Relaxed structures from a DFT study of Nb on Si's site at the Frank partial of vacancy type in Si (Fd-3m)

They can include metastable forms and reference structures, such as a clean host or a free molecule. Learned potentials proposed many of the starting structures, and made any amorphous part.

The defect in the perfect supercell (NbSi575, net moment 1 μB), relaxed in r2SCAN:
576
Lattice="20.0042 -18.8602 0 20.0042 18.8602 0 0 0 15.3993" pbc="T T T"
Si 22.222 -13.363 -0.001
Si 17.773 -12.591 -0.001
Si 24.446 -12.573 0
Si 11.116 -10.227 -0.001
Si 17.775 -10.23 -0.001
Si 24.444 -10.216 0.001
Si 13.337 -9.437 -0.001
Si 19.995 -9.438 0.001
Si 26.667 -9.421 0.007
Si 13.337 -7.078 0
Si 19.992 -7.079 0.002
Si 26.634 -7.064 0.013
Si 8.898 -6.287 0
Si 15.557 -6.288 0
Si 22.212 -6.29 0.005
Si 28.852 -6.307 0.041
Si 35.623 -3.965 0.009
Si 8.897 -3.927 0
Si 15.556 -3.929 0
Si 22.209 -3.932 0.002
Si 4.457 -3.14 0.001
Si 11.117 -3.138 0
Si 17.776 -3.139 0.001
Si 24.427 -3.141 0.01
Si 4.451 -0.781 0
Si 11.115 -0.778 0
Si 17.775 -0.779 0.001
Si 24.437 -0.784 0.002
Si 31.094 -0.831 0.005
Si 6.673 0.008 0
Si 13.336 0.011 0
Si 19.998 0.003 0.001
Si 26.658 0.005 0.002
Si 6.674 2.368 0
Si 13.337 2.371 -0.001
Si 20.001 2.36 0
Si 26.668 2.361 0
Si 22.224 3.145 0.001
Si 28.893 3.136 -0.001
Si 8.896 3.162 -0.001
Si 15.556 3.164 -0.001
Si 8.9 5.525 -0.001
Si 22.229 5.503 0
Si 28.895 5.494 -0.001
Si 17.786 6.294 -0.001
Si 24.452 6.288 0
Si 31.12 6.274 -0.002
Si 17.792 8.649 -0.001
Si 24.456 8.645 0
Si 11.145 8.687 0.004
Si 20.016 9.432 0.001
Si 26.678 9.43 0
Si 20.025 11.788 0.002
Si 26.681 11.788 0
Si 15.636 12.556 0.044
Si 22.245 12.575 0.001
Si 22.241 14.932 0.002
Si 17.816 15.709 0.007
Si 28.866 -3.897 0.101
Si 18.888 -15.728 1.923
Si 18.888 -13.37 1.924
Si 25.562 -13.355 1.924
Si 14.446 -12.591 1.921
Si 21.11 -12.579 1.925
Si 14.446 -10.23 1.923
Si 21.109 -10.222 1.926
Si 27.789 -10.205 1.926
Si 10.007 -9.436 1.924
Si 16.666 -9.439 1.924
Si 23.33 -9.433 1.928
Si 30.012 -9.414 1.925
Si 10.008 -7.076 1.924
Si 16.665 -7.079 1.925
Si 23.318 -7.077 1.933
Si 30.036 -7.059 1.928
Si 12.228 -6.287 1.924
Si 18.884 -6.288 1.927
Si 25.535 -6.286 1.942
Si 32.262 -6.261 1.9
Si 5.567 -3.927 1.926
Si 12.226 -3.928 1.924
Si 18.882 -3.928 1.927
Si 25.515 -3.933 1.942
Si 32.227 -3.915 1.898
Si 34.468 -3.166 1.91
Si 7.788 -3.139 1.925
Si 14.446 -3.138 1.925
Si 21.104 -3.143 1.929
Si 1.11 -0.789 1.922
Si 7.784 -0.78 1.925
Si 14.445 -0.779 1.925
Si 21.107 -0.785 1.927
Si 27.773 -0.765 1.929
Si 34.449 -0.812 1.916
Si 3.333 0.001 1.923
Si 10.005 0.011 1.924
Si 16.665 0.011 1.925
Si 23.328 0.002 1.928
Si 30.002 -0.008 1.921
Si 36.67 -0.017 1.92
Si 30.001 2.348 1.924
Si 36.67 2.34 1.922
Si 3.333 2.358 1.923
Si 10.005 2.371 1.924
Si 16.666 2.371 1.924
Si 23.334 2.359 1.926
Si 5.556 3.148 1.924
Si 18.891 3.148 1.925
Si 25.557 3.145 1.925
Si 32.232 3.112 1.913
Si 12.227 3.162 1.922
Si 12.23 5.523 1.921
Si 18.895 5.505 1.924
Si 25.562 5.502 1.925
Si 32.231 5.475 1.919
Si 7.781 6.297 1.924
Si 14.441 6.341 1.908
Si 21.119 6.289 1.925
Si 27.786 6.284 1.924
Si 21.124 8.645 1.926
Si 27.789 8.642 1.924
Si 14.435 8.714 1.89
Si 16.684 9.425 1.93
Si 23.347 9.431 1.925
Si 23.352 11.789 1.926
Si 18.93 12.57 1.937
Si 25.573 12.575 1.926
Si 18.917 14.925 1.933
Si 21.133 15.715 1.93
Si 27.718 -3.118 1.976
Si 16.723 11.77 1.953
Si 20.003 -16.508 3.849
Si 22.225 -15.718 3.849
Si 15.557 -13.371 3.849
Si 22.225 -13.361 3.85
Si 17.779 -12.581 3.85
Si 24.448 -12.572 3.85
Si 11.118 -10.228 3.847
Si 13.338 -9.438 3.848
Si 13.336 -7.078 3.849
Si 8.901 -6.288 3.849
Si 15.555 -6.288 3.85
Si 28.902 -6.284 3.849
Si 8.899 -3.928 3.85
Si 28.908 -3.929 3.845
Si 35.573 -3.935 3.845
Si 11.118 -3.138 3.85
Si 31.131 -3.137 3.834
Si 4.448 -0.783 3.849
Si 11.115 -0.778 3.85
Si 31.116 -0.785 3.846
Si 37.787 -0.793 3.847
Si 6.67 0.005 3.849
Si 13.335 0.012 3.849
Si 33.344 -0.014 3.843
Si 33.341 2.342 3.846
Si 6.67 2.363 3.849
Si 13.335 2.372 3.848
Si 20 2.36 3.849
Si 28.894 3.141 3.848
Si 35.562 3.131 3.848
Si 8.892 3.153 3.849
Si 15.553 3.169 3.844
Si 8.893 5.511 3.849
Si 15.552 5.533 3.838
Si 22.229 5.502 3.85
Si 28.896 5.498 3.849
Si 11.116 6.299 3.849
Si 24.452 6.288 3.849
Si 31.122 6.272 3.845
Si 24.457 8.645 3.849
Si 11.121 8.656 3.848
Si 26.68 9.429 3.849
Si 13.342 9.451 3.845
Si 13.342 11.804 3.839
Si 26.685 11.787 3.849
Si 15.575 12.57 3.85
Si 17.792 15.71 3.85
Si 20.004 18.855 3.849
Si 17.777 -10.223 3.85
Si 24.449 -10.215 3.85
Si 19.999 -9.434 3.851
Si 26.672 -9.426 3.851
Si 19.993 -7.075 3.854
Si 26.676 -7.069 3.851
Si 22.213 -6.288 3.857
Si 15.554 -3.928 3.85
Si 22.206 -3.93 3.858
Si 4.457 -3.141 3.852
Si 17.773 -3.137 3.852
Si 24.423 -3.139 3.867
Si 17.773 -0.777 3.852
Si 24.438 -0.782 3.854
Si 19.997 0.003 3.85
Si 26.66 0.007 3.856
Si 26.669 2.363 3.851
Si 22.223 3.145 3.85
Si 17.785 6.287 3.852
Si 17.79 8.639 3.853
Si 20.013 9.429 3.851
Si 20.03 11.786 3.859
Si 22.248 12.574 3.855
Si 22.242 14.931 3.854
Si 18.892 -15.723 5.775
Si 18.891 -13.365 5.775
Si 25.562 -13.356 5.775
Si 14.448 -12.583 5.775
Si 21.113 -12.576 5.775
Si 14.447 -10.224 5.775
Si 21.113 -10.218 5.775
Si 27.787 -10.21 5.775
Si 10.01 -9.439 5.775
Si 16.667 -9.435 5.775
Si 23.335 -9.431 5.775
Si 30.01 -9.422 5.772
Si 10.009 -7.078 5.775
Si 16.663 -7.076 5.776
Si 23.336 -7.073 5.776
Si 30.016 -7.065 5.776
Si 12.229 -6.288 5.775
Si 18.881 -6.286 5.776
Si 25.561 -6.287 5.776
Si 32.24 -6.277 5.774
Si 5.57 -3.927 5.775
Si 12.226 -3.928 5.775
Si 18.879 -3.927 5.778
Si 25.558 -3.93 5.776
Si 32.233 -3.923 5.767
Si 34.462 -3.152 5.772
Si 7.789 -3.14 5.775
Si 14.447 -3.138 5.776
Si 21.098 -3.14 5.779
Si 27.781 -3.139 5.76
Si 1.113 -0.788 5.775
Si 7.782 -0.781 5.775
Si 14.444 -0.778 5.775
Si 21.105 -0.783 5.776
Si 27.783 -0.782 5.773
Si 34.453 -0.796 5.772
Si 3.336 0 5.775
Si 10.003 0.008 5.775
Si 16.662 0.018 5.776
Si 23.326 0.005 5.776
Si 30.006 0.003 5.77
Si 36.676 -0.009 5.774
Si 36.674 2.348 5.774
Si 3.334 2.358 5.775
Si 10.003 2.367 5.775
Si 16.661 2.38 5.775
Si 23.334 2.361 5.776
Si 30.005 2.358 5.773
Si 5.557 3.146 5.775
Si 18.891 3.144 5.775
Si 25.556 3.149 5.774
Si 32.231 3.132 5.774
Si 12.225 3.156 5.775
Si 12.227 5.514 5.775
Si 18.895 5.498 5.774
Si 25.562 5.505 5.774
Si 32.23 5.489 5.774
Si 7.78 6.293 5.775
Si 14.448 6.305 5.774
Si 21.118 6.286 5.775
Si 27.787 6.285 5.775
Si 21.124 8.642 5.774
Si 27.79 8.642 5.775
Si 14.45 8.661 5.774
Si 16.678 9.431 5.774
Si 23.347 9.429 5.774
Si 16.68 11.788 5.774
Si 23.362 11.787 5.774
Si 18.906 12.572 5.775
Si 25.58 12.574 5.774
Si 18.902 14.928 5.775
Si 21.125 15.715 5.775
Si 20.002 -16.508 7.701
Si 22.225 -15.719 7.7
Si 15.557 -13.371 7.7
Si 22.225 -13.361 7.7
Si 17.779 -12.581 7.7
Si 24.448 -12.572 7.7
Si 11.118 -10.228 7.702
Si 17.778 -10.223 7.7
Si 24.448 -10.215 7.7
Si 13.338 -9.438 7.702
Si 19.999 -9.433 7.7
Si 26.672 -9.427 7.7
Si 13.336 -7.078 7.701
Si 19.994 -7.075 7.698
Si 26.675 -7.07 7.701
Si 8.901 -6.288 7.7
Si 15.556 -6.288 7.702
Si 22.215 -6.288 7.696
Si 28.903 -6.289 7.706
Si 8.898 -3.928 7.7
Si 15.554 -3.928 7.702
Si 22.214 -3.931 7.699
Si 28.918 -3.934 7.667
Si 35.568 -3.936 7.703
Si 4.458 -3.141 7.698
Si 11.118 -3.138 7.7
Si 17.773 -3.137 7.703
Si 24.435 -3.139 7.693
Si 31.134 -3.133 7.697
Si 4.448 -0.783 7.701
Si 11.114 -0.779 7.7
Si 17.773 -0.777 7.7
Si 24.44 -0.782 7.699
Si 31.117 -0.782 7.694
Si 37.785 -0.794 7.701
Si 6.67 0.005 7.7
Si 13.335 0.01 7.701
Si 19.997 0.003 7.702
Si 26.659 0.01 7.688
Si 33.345 -0.013 7.701
Si 33.341 2.343 7.701
Si 6.67 2.363 7.7
Si 13.336 2.37 7.701
Si 20.001 2.36 7.701
Si 26.669 2.365 7.697
Si 22.224 3.145 7.701
Si 28.895 3.141 7.7
Si 35.563 3.132 7.701
Si 8.892 3.152 7.7
Si 15.553 3.169 7.706
Si 8.893 5.51 7.7
Si 15.552 5.532 7.71
Si 22.229 5.502 7.7
Si 28.896 5.497 7.7
Si 11.115 6.301 7.7
Si 17.786 6.286 7.697
Si 24.452 6.288 7.7
Si 31.123 6.272 7.704
Si 17.791 8.638 7.694
Si 24.457 8.644 7.7
Si 11.119 8.66 7.699
Si 20.014 9.429 7.698
Si 26.68 9.429 7.7
Si 13.341 9.451 7.702
Si 13.338 11.804 7.71
Si 20.033 11.786 7.689
Si 26.685 11.787 7.701
Si 15.572 12.569 7.699
Si 22.25 12.574 7.693
Si 22.243 14.931 7.696
Si 17.789 15.71 7.7
Si 20.004 18.855 7.7
Si 27.743 -3.102 9.525
Si 18.887 -15.728 9.626
Si 18.888 -13.37 9.626
Si 25.561 -13.355 9.626
Si 14.447 -12.591 9.628
Si 21.11 -12.579 9.625
Si 14.447 -10.23 9.627
Si 21.109 -10.221 9.625
Si 27.786 -10.207 9.625
Si 10.007 -9.436 9.625
Si 16.667 -9.438 9.626
Si 23.331 -9.432 9.623
Si 30.008 -9.412 9.623
Si 10.008 -7.076 9.626
Si 16.666 -7.078 9.626
Si 23.321 -7.074 9.621
Si 30.026 -7.054 9.639
Si 12.228 -6.287 9.626
Si 18.886 -6.288 9.625
Si 25.541 -6.288 9.614
Si 5.567 -3.927 9.624
Si 12.226 -3.928 9.626
Si 18.886 -3.928 9.626
Si 25.536 -3.932 9.621
Si 32.224 -3.917 9.637
Si 34.467 -3.163 9.64
Si 7.788 -3.139 9.625
Si 14.445 -3.138 9.626
Si 21.11 -3.143 9.627
Si 1.11 -0.789 9.627
Si 7.784 -0.78 9.625
Si 14.445 -0.779 9.626
Si 21.109 -0.785 9.626
Si 27.775 -0.753 9.617
Si 34.447 -0.81 9.629
Si 3.333 0.001 9.626
Si 10.005 0.011 9.626
Si 16.665 0.012 9.626
Si 23.331 0.001 9.626
Si 30.005 -0.005 9.62
Si 36.67 -0.017 9.629
Si 36.669 2.34 9.627
Si 3.333 2.358 9.626
Si 10.005 2.371 9.626
Si 16.666 2.371 9.626
Si 23.335 2.359 9.625
Si 30.003 2.351 9.626
Si 5.556 3.147 9.626
Si 18.891 3.149 9.626
Si 25.558 3.144 9.624
Si 32.233 3.113 9.635
Si 12.227 3.16 9.626
Si 12.231 5.52 9.624
Si 18.895 5.505 9.625
Si 25.563 5.501 9.625
Si 32.232 5.476 9.631
Si 7.78 6.296 9.625
Si 14.442 6.339 9.64
Si 21.119 6.289 9.624
Si 27.787 6.283 9.626
Si 21.125 8.645 9.623
Si 27.789 8.641 9.625
Si 16.686 9.424 9.617
Si 23.347 9.431 9.624
Si 16.726 11.769 9.592
Si 23.353 11.789 9.623
Si 18.933 12.57 9.61
Si 25.573 12.575 9.624
Si 18.916 14.925 9.616
Si 21.133 15.715 9.619
Si 32.256 -6.265 9.653
Si 14.437 8.712 9.656
Si 11.116 -10.226 11.55
Si 26.661 -9.43 11.545
Si 26.627 -7.075 11.547
Si 8.898 -6.287 11.55
Si 22.215 -6.29 11.549
Si 28.835 -6.293 11.531
Si 35.621 -3.966 11.542
Si 15.556 -3.929 11.55
Si 28.755 -3.904 11.465
Si 4.457 -3.14 11.549
Si 4.451 -0.781 11.549
Si 31.084 -0.833 11.544
Si 6.673 0.008 11.55
Si 6.674 2.368 11.55
Si 20.002 2.36 11.55
Si 26.669 2.359 11.55
Si 22.224 3.145 11.55
Si 8.9 5.524 11.55
Si 22.229 5.503 11.549
Si 11.127 6.315 11.548
Si 17.786 6.294 11.55
Si 24.452 6.288 11.549
Si 17.792 8.649 11.549
Si 24.456 8.645 11.549
Si 11.149 8.68 11.534
Si 20.016 9.432 11.548
Si 26.679 9.43 11.549
Si 20.025 11.788 11.547
Si 26.681 11.788 11.549
Si 15.641 12.554 11.5
Si 22.245 12.575 11.548
Si 22.241 14.932 11.547
Si 17.815 15.709 11.541
Si 19.999 -16.513 11.552
Si 22.221 -15.721 11.552
Si 15.551 -13.39 11.553
Si 22.221 -13.365 11.551
Si 17.772 -12.593 11.551
Si 24.444 -12.575 11.55
Si 17.775 -10.231 11.551
Si 24.44 -10.219 11.55
Si 13.337 -9.437 11.55
Si 19.996 -9.438 11.55
Si 13.337 -7.077 11.55
Si 19.993 -7.078 11.55
Si 15.557 -6.288 11.55
Si 8.897 -3.927 11.55
Si 22.22 -3.932 11.552
Si 31.151 -3.192 11.61
Si 11.117 -3.138 11.55
Si 17.776 -3.139 11.55
Si 24.444 -3.141 11.555
Si 11.115 -0.778 11.55
Si 17.775 -0.779 11.55
Si 24.441 -0.784 11.552
Si 37.779 -0.804 11.556
Si 33.321 -0.08 11.568
Si 13.336 0.011 11.551
Si 19.998 0.003 11.55
Si 26.661 0.001 11.552
Si 33.333 2.296 11.563
Si 13.337 2.371 11.55
Si 28.894 3.137 11.552
Si 35.549 3.105 11.556
Si 8.896 3.162 11.551
Si 15.556 3.164 11.551
Si 15.557 5.526 11.552
Si 28.896 5.495 11.55
Si 31.12 6.274 11.551
Si 13.34 9.565 11.593
Si 13.379 11.966 11.632
Si 19.997 18.853 11.554
Nb 30.21 -4.678 13.422
Si 18.856 -15.768 13.474
Si 18.871 -13.398 13.475
Si 25.563 -13.35 13.475
Si 14.445 -12.589 13.475
Si 21.097 -12.595 13.475
Si 14.446 -10.229 13.474
Si 21.101 -10.233 13.475
Si 27.776 -10.193 13.475
Si 10.007 -9.436 13.474
Si 16.666 -9.438 13.475
Si 23.324 -9.441 13.476
Si 10.007 -7.076 13.474
Si 16.665 -7.079 13.475
Si 23.314 -7.083 13.478
Si 29.986 -7.113 13.494
Si 12.228 -6.287 13.475
Si 18.885 -6.288 13.475
Si 25.533 -6.294 13.48
Si 32.677 -5.466 13.464
Si 5.566 -3.926 13.474
Si 12.226 -3.928 13.475
Si 18.884 -3.929 13.474
Si 25.536 -3.942 13.49
Si 34.364 -3.519 13.476
Si 7.787 -3.138 13.475
Si 14.447 -3.139 13.475
Si 21.106 -3.143 13.475
Si 27.742 -3.125 13.473
Si 34.345 -1.048 13.474
Si 1.116 -0.787 13.474
Si 7.784 -0.779 13.475
Si 14.446 -0.779 13.475
Si 21.107 -0.785 13.475
Si 27.78 -0.773 13.479
Si 36.581 -0.127 13.474
Si 3.338 0.003 13.474
Si 10.005 0.011 13.475
Si 16.666 0.011 13.475
Si 23.329 0.002 13.476
Si 30.008 -0.015 13.477
Si 30.002 2.342 13.475
Si 36.63 2.264 13.475
Si 3.337 2.36 13.475
Si 10.006 2.371 13.475
Si 16.666 2.371 13.475
Si 23.334 2.36 13.475
Si 18.892 3.148 13.475
Si 25.557 3.145 13.474
Si 32.227 3.118 13.475
Si 5.56 3.151 13.475
Si 12.227 3.162 13.474
Si 12.232 5.523 13.473
Si 18.896 5.505 13.474
Si 25.562 5.502 13.474
Si 32.229 5.479 13.474
Si 7.783 6.304 13.475
Si 14.448 6.324 13.474
Si 21.119 6.289 13.474
Si 27.786 6.284 13.474
Si 21.124 8.646 13.474
Si 27.788 8.642 13.474
Si 14.453 8.689 13.473
Si 10.019 9.406 13.463
Si 16.687 9.443 13.473
Si 23.347 9.431 13.474
Si 16.698 11.796 13.473
Si 23.352 11.789 13.474
Si 18.919 12.571 13.474
Si 25.573 12.576 13.474
Si 18.916 14.928 13.474
Si 21.133 15.716 13.474
Si 31.143 -3.175 15.345
Si 13.371 11.97 15.311
Si 19.999 -16.513 15.397
Si 22.222 -15.72 15.397
Si 15.553 -13.387 15.395
Si 37.779 -0.804 15.393
Si 33.323 -0.073 15.378
Si 33.338 2.3 15.385
Si 35.552 3.109 15.393
Si 15.557 5.526 15.396
Si 11.125 6.32 15.395
Si 13.338 9.569 15.351
Si 19.997 18.853 15.394
